Relaxed structures: Au5In

In Au5In, one In atom in 4 was replaced by Al, Sn or Pb. All runs used one cell of 24 atoms, in which the atoms and the lattice relaxed.

Au5In (R32), relaxed in PBEsol (GPAW):
{"group": "R32", "cell": {"a": 5.028, "c": 14.616}, "sites": [["Au", "6c", 0, 0, 0.1688], ["Au", "9d", 0, 0.6691, 0], ["In", "3b", 0, 0, 0.5]]}

Al substituting for In in Au5In (R32), 1 in 4, relaxed in r2SCAN (VASP):
{"group": "R32", "cell": {"a": 10.015, "c": 14.845}, "sites": [["Al", "3b", 0, 0, 0.5], ["Au", "6c", 0, 0, 0.1718], ["Au", "9d", 0, 0.1664, 0], ["Au", "9d", 0, 0.6685, 0], ["Au", "18f", 0.0037, 0.1666, 0.3385], ["Au", "18f", 0.0053, 0.5033, 0.1681], ["In", "9e", 0, 0.4983, 0.5]]}

Al substituting for In in Au5In (R32), 1 in 4, relaxed in PBEsol (GPAW):
{"group": "R32", "cell": {"a": 10.013, "c": 14.566}, "sites": [["Al", "3b", 0, 0, 0.5], ["Au", "6c", 0, 0, 0.1698], ["Au", "9d", 0, 0.1664, 0], ["Au", "9d", 0, 0.6676, 0], ["Au", "18f", 0.0033, 0.1666, 0.3368], ["Au", "18f", 0.0049, 0.503, 0.1682], ["In", "9e", 0, 0.4985, 0.5]]}

Sn substituting for In in Au5In (R32), 1 in 4, relaxed in r2SCAN (VASP):
{"group": "R32", "cell": {"a": 10.126, "c": 14.775}, "sites": [["Au", "6c", 0, 0, 0.1689], ["Au", "9d", 0, 0.1656, 0], ["Au", "9d", 0, 0.6642, 0], ["Au", "18f", 0.0001, 0.1679, 0.3322], ["Au", "18f", 0.0018, 0.5011, 0.8305], ["In", "9e", 0, 0.5002, 0.5], ["Sn", "3b", 0, 0, 0.5]]}

Sn substituting for In in Au5In (R32), 1 in 4, relaxed in PBEsol (GPAW):
{"group": "R32", "cell": {"a": 10.111, "c": 14.513}, "sites": [["Au", "6c", 0, 0, 0.1686], ["Au", "9d", 0, 0.1656, 0], ["Au", "9d", 0, 0.6648, 0], ["Au", "18f", 0.0006, 0.1681, 0.3325], ["Au", "18f", 0.0017, 0.5011, 0.8311], ["In", "9e", 0, 0.5001, 0.5], ["Sn", "3b", 0, 0, 0.5]]}

Pb substituting for In in Au5In (R32), 1 in 4, relaxed in r2SCAN (VASP):
{"group": "R32", "cell": {"a": 10.177, "c": 14.796}, "sites": [["Au", "6c", 0, 0, 0.1684], ["Au", "9d", 0, 0.1644, 0], ["Au", "9d", 0, 0.6585, 0], ["Au", "18f", 0.0028, 0.1717, 0.6712], ["Au", "18f", 0.006, 0.5032, 0.8282], ["In", "9e", 0, 0.5015, 0.5], ["Pb", "3b", 0, 0, 0.5]]}

Pb substituting for In in Au5In (R32), 1 in 4, relaxed in PBEsol (GPAW):
{"group": "R32", "cell": {"a": 10.144, "c": 14.555}, "sites": [["Au", "6c", 0, 0, 0.1686], ["Au", "9d", 0, 0.1646, 0], ["Au", "9d", 0, 0.6613, 0], ["Au", "18f", 0.0012, 0.1705, 0.67], ["Au", "18f", 0.005, 0.5024, 0.8297], ["In", "9e", 0, 0.5015, 0.5], ["Pb", "3b", 0, 0, 0.5]]}
